Relaxed point defects in Al2SiTe (I-42d)

Each is one defect in a periodic cell, named by the atoms that it adds and removes. Nearby atoms may have rearranged, and its site needn't be the most stable one. Unless it was free, the lattice is the bulk crystal's, which may come from another functional.

One interstitial Fe atom (Al24FeSi12Te12, charge +2, atomic moments summing to 3.4 μB), relaxed in r2SCAN:
49
Lattice="2.979 -8.9369 -5.9568 2.979 8.9369 -5.9568 8.9369 -2.979 5.9568" pbc="T T T"
Te 8.927 -0.016 -8.95
Si 6.001 -3.039 -8.943
Al 4.512 1.709 -7.498
Al 4.467 -4.28 -7.426
Al 7.48 -1.731 -7.437
Te 5.949 -6.002 -5.953
Si 8.923 -3.005 -5.953
Te 5.965 -0.008 -5.953
Te 11.918 -0.014 -5.96
Si 3.01 2.984 -5.965
Al 4.173 -7.472 -4.454
Al 7.679 -4.479 -4.469
Al 13.682 -4.525 -4.54
Al 4.203 -1.506 -4.486
Al 10.182 -1.517 -4.481
Al 7.785 1.465 -4.481
Al 4.431 4.448 -4.487
Si 2.979 -5.942 -2.991
Si 8.9 -5.949 -2.975
Te 5.958 -2.974 -2.989
Te 11.943 -3.024 -2.994
Si 2.994 0.002 -3.011
Si 8.97 -0.043 -2.973
Te 6 2.924 -2.962
Al 7.403 4.811 -1.568
Al 7.44 -7.195 -1.488
Al 4.503 -4.757 -1.517
Al 10.425 -4.753 -1.509
Al 1.498 -1.216 -1.531
Al 7.461 -1.242 -1.493
Al 4.45 1.189 -1.483
Al 10.436 1.266 -1.54
Al 10.353 -10.779 -1.421
Si 5.971 -5.962 -0.013
Si 11.933 -5.958 -0.038
Te 3.023 -2.971 -0.045
Te 8.965 -2.98 -0.015
Si 0.023 -0.032 -0.012
Si 5.95 -0.034 -0.026
Te 8.881 2.943 -0.006
Al 10.713 -7.454 1.453
Al 7.207 -4.481 1.459
Al 4.736 -1.488 1.487
Al 10.666 -1.485 1.525
Al 7.063 1.479 1.489
Fe 10.799 1.483 1.451
Si 5.979 -2.993 2.933
Te 8.962 -5.954 2.952
Te 8.875 -0.001 2.974

One interstitial Fe atom (Al24FeSi12Te12, charge +4, atomic moments summing to 3.5 μB), relaxed in r2SCAN:
49
Lattice="2.979 -8.9369 -5.9568 2.979 8.9369 -5.9568 8.9369 -2.979 5.9568" pbc="T T T"
Si 5.952 -3.004 -8.968
Te 8.916 -0.007 -8.933
Al 4.509 1.722 -7.475
Al 4.449 -4.244 -7.403
Al 7.472 -1.734 -7.446
Te 5.945 -5.969 -5.945
Si 8.918 -2.996 -5.936
Te 5.953 -0.014 -5.948
Te 11.916 -0.001 -5.949
Si 2.976 2.991 -5.93
Al 7.682 -4.478 -4.469
Al 13.637 -4.398 -4.497
Al 4.221 -1.511 -4.477
Al 10.17 -1.486 -4.49
Al 7.752 1.477 -4.489
Al 4.395 4.453 -4.475
Al 4.183 -7.435 -4.443
Si 8.902 -5.951 -2.957
Si 2.97 -5.921 -2.962
Te 5.958 -2.987 -2.975
Te 11.901 -2.979 -2.957
Si 3.007 -0.016 -2.983
Si 8.933 -0.034 -2.969
Te 5.985 2.943 -2.951
Al 10.417 1.257 -1.567
Al 7.387 4.846 -1.59
Al 7.433 -7.196 -1.489
Al 4.494 -4.737 -1.505
Al 10.409 -4.74 -1.503
Al 1.501 -1.229 -1.518
Al 7.439 -1.246 -1.503
Al 4.442 1.224 -1.483
Al 10.34 -10.783 -1.393
Si 5.962 -5.958 0.003
Si 11.913 -5.938 -0.01
Te 3.005 -2.97 -0.011
Te 8.945 -2.981 -0.01
Si 0.051 -0.001 0.009
Si 5.939 -0.026 -0.023
Te 8.926 2.966 0.022
Al 10.698 -7.446 1.46
Al 7.207 -4.488 1.462
Al 10.665 -1.557 1.507
Al 4.719 -1.468 1.492
Al 7.062 1.483 1.481
Fe 10.704 1.467 1.481
Si 5.993 -2.974 2.937
Te 8.957 -5.957 2.981
Te 8.918 0.004 2.97

One interstitial Fe atom (Al24FeSi12Te12, atomic moments summing to 2.2 μB), relaxed in r2SCAN:
49
Lattice="2.979 -8.9369 -5.9568 2.979 8.9369 -5.9568 8.9369 -2.979 5.9568" pbc="T T T"
Si 5.961 -2.966 -8.925
Si 5.931 2.966 -8.906
Al 4.511 -4.197 -7.415
Al 7.442 -1.741 -7.436
Al 4.394 1.77 -7.432
Te 5.941 0.016 -5.955
Si 8.944 2.958 -5.966
Si 2.991 -8.931 -5.947
Te 5.984 -5.987 -5.945
Si 2.997 -2.994 -5.948
Si 8.922 -2.957 -5.942
Te 11.913 -0.012 -5.933
Al 7.733 -4.49 -4.477
Al 13.691 -4.455 -4.455
Al 4.2 -1.485 -4.471
Al 7.72 1.489 -4.453
Al 4.155 4.478 -4.474
Al 4.193 -7.446 -4.442
Al 10.14 -1.48 -4.433
Te 5.972 -8.941 -2.982
Si 8.964 -5.996 -3.009
Te 5.947 -3.016 -2.991
Te 11.902 -2.99 -2.974
Si 2.997 0.024 -2.99
Te 5.953 3.004 -2.997
Si 8.94 5.952 -2.978
Si 8.926 0.007 -2.937
Al 10.407 -10.717 -1.46
Al 7.47 -7.192 -1.496
Al 4.455 -4.755 -1.474
Al 10.454 -4.786 -1.509
Al 7.448 -1.292 -1.517
Al 1.514 -1.192 -1.483
Al 4.534 1.209 -1.499
Al 10.436 1.29 -1.531
Al 7.417 4.773 -1.498
Te 2.985 -2.975 0.004
Te 8.933 -3.041 -0.017
Si 6.041 -0.03 -0.019
Si 11.822 0.033 -0.006
Te 8.961 3.033 -0.028
Fe 8.93 0.023 0.077
Al 10.709 -7.456 1.496
Al 7.161 -4.482 1.489
Al 4.779 -1.478 1.489
Al 10.642 -1.482 1.497
Al 7.255 1.469 1.478
Te 8.96 -5.93 2.964
Te 8.943 -0.013 3.056

One interstitial Fe atom (Al24FeSi12Te12, charge -2, atomic moments summing to 1.9 μB), loosely relaxed in r2SCAN:
49
Lattice="2.979 -8.9369 -5.9568 2.979 8.9369 -5.9568 8.9369 -2.979 5.9568" pbc="T T T"
Si 5.997 -2.96 -8.98
Al 7.451 -1.735 -7.452
Al 4.534 1.806 -7.507
Al 4.578 -4.161 -7.417
Te 6.073 -5.984 -5.981
Si 3.043 -2.971 -5.97
Si 8.949 -2.954 -5.983
Te 5.955 0.017 -5.991
Si 3.076 2.971 -6.008
Al 4.241 -7.416 -4.524
Al 7.734 -4.42 -4.455
Al 13.708 -4.426 -4.488
Al 4.167 -1.431 -4.462
Al 10.145 -1.438 -4.502
Al 7.757 1.518 -4.542
Al 4.213 4.454 -4.501
Si 3.03 -5.912 -3.053
Si 9.043 0.126 -3.074
Te 5.967 -8.913 -2.978
Si 8.961 -5.966 -3.038
Te 5.965 -2.912 -2.996
Te 11.942 -2.938 -3.01
Si 2.941 0.102 -3.021
Te 6.021 3.002 -3.008
Te 11.893 2.917 -2.903
Al 10.509 -4.797 -1.564
Al 1.479 -1.228 -1.605
Al 7.481 -7.14 -1.496
Al 4.504 -4.692 -1.543
Al 7.624 -1.066 -1.548
Al 4.568 1.17 -1.536
Al 7.486 4.821 -1.531
Al 10.425 -10.69 -1.447
Al 9.74 0.535 -0.735
Te 8.926 -3.138 -0.101
Te 8.954 -8.912 0.007
Si 5.977 -5.905 -0.037
Te 2.978 -2.973 -0.033
Si 0.058 -0.001 -0.033
Si 6.006 -0.036 0.027
Te 8.962 3.126 -0.043
Fe 8.235 -0.711 0.773
Al 10.603 -1.41 1.365
Al 7.299 1.569 1.409
Al 10.686 -7.343 1.513
Al 7.277 -4.537 1.519
Al 4.731 -1.492 1.465
Si 6.023 -2.951 2.92
Te 8.85 0.121 3.174

One interstitial Fe atom (Al24FeSi12Te12, charge -1, atomic moments summing to 2.5 μB), relaxed in r2SCAN:
49
Lattice="2.979 -8.9369 -5.9568 2.979 8.9369 -5.9568 8.9369 -2.979 5.9568" pbc="T T T"
Si 5.966 -0.006 -11.903
Si 5.96 -2.97 -8.935
Te 8.94 -0.009 -8.933
Si 5.94 2.975 -8.923
Al 4.507 -4.181 -7.412
Al 7.439 -1.762 -7.427
Al 4.427 1.781 -7.42
Te 5.984 -5.981 -5.955
Si 2.989 -2.98 -5.955
Te 5.947 -0.002 -5.954
Te 5.959 5.957 -5.955
Si 8.93 -2.967 -5.945
Te 11.907 -0.011 -5.94
Al 4.193 -7.44 -4.458
Al 7.736 -4.491 -4.472
Al 13.678 -4.461 -4.455
Al 4.193 -1.489 -4.462
Al 7.742 1.468 -4.468
Al 4.17 4.465 -4.47
Al 10.118 -1.458 -4.444
Si 8.965 -6 -3.014
Te 5.955 -3.007 -2.999
Te 11.903 -2.973 -2.976
Si 2.982 0.016 -2.987
Te 5.963 2.988 -2.993
Si 8.932 0.014 -2.938
Al 10.411 -10.717 -1.457
Al 7.464 -7.184 -1.497
Al 10.447 -4.778 -1.514
Al 4.464 -4.744 -1.488
Al 1.503 -1.206 -1.488
Al 7.46 -1.249 -1.493
Al 4.513 1.198 -1.491
Al 10.436 1.249 -1.495
Al 7.431 4.779 -1.499
Si 5.96 -5.97 -0.012
Te 8.937 -3.037 -0.03
Si 6.009 -0.015 -0.015
Si 11.857 0.009 0.006
Te 8.95 3.032 -0.031
Fe 8.947 0.006 0.128
Al 10.707 -7.449 1.487
Al 7.166 -4.466 1.478
Al 4.766 -1.469 1.481
Al 10.643 -1.478 1.496
Al 7.255 1.457 1.469
Te 8.948 -5.93 2.962
Si 5.959 -2.972 2.967
Te 8.939 -0.012 3.075

One interstitial Fe atom (Al24FeSi12Te12, charge +1, atomic moments summing to 2.7 μB), loosely relaxed in r2SCAN:
49
Lattice="2.979 -8.9369 -5.9568 2.979 8.9369 -5.9568 8.9369 -2.979 5.9568" pbc="T T T"
Si 6.05 -3.033 -8.875
Al 4.476 1.786 -7.45
Al 4.459 -4.257 -7.446
Al 7.482 -1.695 -7.414
Te 5.945 -6 -5.963
Te 11.922 -0.027 -5.962
Si 8.937 2.948 -5.969
Si 8.926 -2.98 -5.941
Te 5.948 0.011 -5.943
Si 2.967 2.96 -5.91
Al 4.181 -7.472 -4.462
Al 7.703 -4.499 -4.486
Al 13.714 -4.507 -4.511
Al 4.2 -1.528 -4.494
Al 10.197 -1.526 -4.454
Al 7.761 1.453 -4.463
Al 4.389 4.426 -4.488
Te 5.964 -8.951 -2.997
Si 2.978 -5.956 -2.992
Si 8.925 -5.981 -2.997
Te 5.966 -3.003 -3.004
Te 11.958 -3.012 -2.967
Si 2.986 -0.034 -3.013
Si 8.962 -0.05 -2.968
Te 6.002 2.93 -2.956
Te 11.912 2.954 -2.974
Al 7.395 4.824 -1.557
Al 10.398 -10.743 -1.469
Al 7.455 -7.197 -1.49
Al 4.496 -4.766 -1.516
Al 10.428 -4.764 -1.523
Al 7.447 -1.255 -1.5
Al 1.495 -1.235 -1.519
Al 4.44 1.19 -1.503
Al 10.423 1.212 -1.492
Si 11.91 -5.978 -0.034
Te 3.011 -2.995 -0.039
Te 8.931 -3.024 -0.025
Si 0.019 -0.023 -0.019
Si 5.936 -0.038 -0.039
Te 8.841 2.967 -0.047
Fe 10.894 1.852 1.346
Al 10.699 -7.457 1.47
Al 7.184 -4.509 1.469
Al 10.667 -1.552 1.476
Al 4.739 -1.505 1.475
Al 7.11 1.443 1.472
Si 5.978 -2.995 2.938
Te 8.918 -0.028 2.956

One interstitial Fe atom (Al24FeSi12Te12, charge +3, atomic moments summing to 4 μB), relaxed in r2SCAN:
49
Lattice="2.979 -8.9369 -5.9568 2.979 8.9369 -5.9568 8.9369 -2.979 5.9568" pbc="T T T"
Si 5.967 -3.014 -8.977
Te 8.929 -0.019 -8.95
Al 4.519 1.721 -7.484
Al 4.459 -4.256 -7.405
Al 7.485 -1.739 -7.448
Te 5.956 -5.982 -5.958
Si 8.927 -3.009 -5.95
Te 5.962 -0.019 -5.959
Si 2.984 2.979 -5.945
Al 7.693 -4.491 -4.471
Al 13.655 -4.418 -4.505
Al 4.226 -1.523 -4.483
Al 10.178 -1.497 -4.495
Al 7.773 1.471 -4.496
Al 4.402 4.448 -4.48
Al 4.188 -7.446 -4.444
Si 8.916 -5.963 -2.976
Si 2.983 -5.929 -2.98
Te 5.966 -2.996 -2.994
Te 11.916 -2.993 -2.973
Si 3.017 -0.028 -2.998
Si 8.943 -0.045 -2.986
Te 5.993 2.933 -2.964
Al 10.428 1.244 -1.574
Al 7.399 4.835 -1.595
Al 7.446 -7.202 -1.494
Al 4.507 -4.752 -1.507
Al 10.419 -4.755 -1.507
Al 7.447 -1.257 -1.51
Al 1.507 -1.236 -1.524
Al 4.451 1.208 -1.486
Al 10.345 -10.797 -1.391
Te 8.949 -8.947 -0.007
Si 5.977 -5.968 -0.017
Si 11.922 -5.948 -0.028
Te 3.015 -2.978 -0.028
Te 8.953 -2.991 -0.025
Si 0.06 -0.013 -0.005
Si 5.953 -0.036 -0.041
Te 8.936 2.956 0.005
Al 10.713 -7.458 1.457
Al 7.208 -4.498 1.459
Al 10.674 -1.571 1.502
Al 4.734 -1.479 1.486
Al 7.07 1.471 1.476
Fe 10.716 1.452 1.479
Si 6.002 -2.983 2.923
Te 8.968 -5.966 2.962
Te 8.931 -0.01 2.955
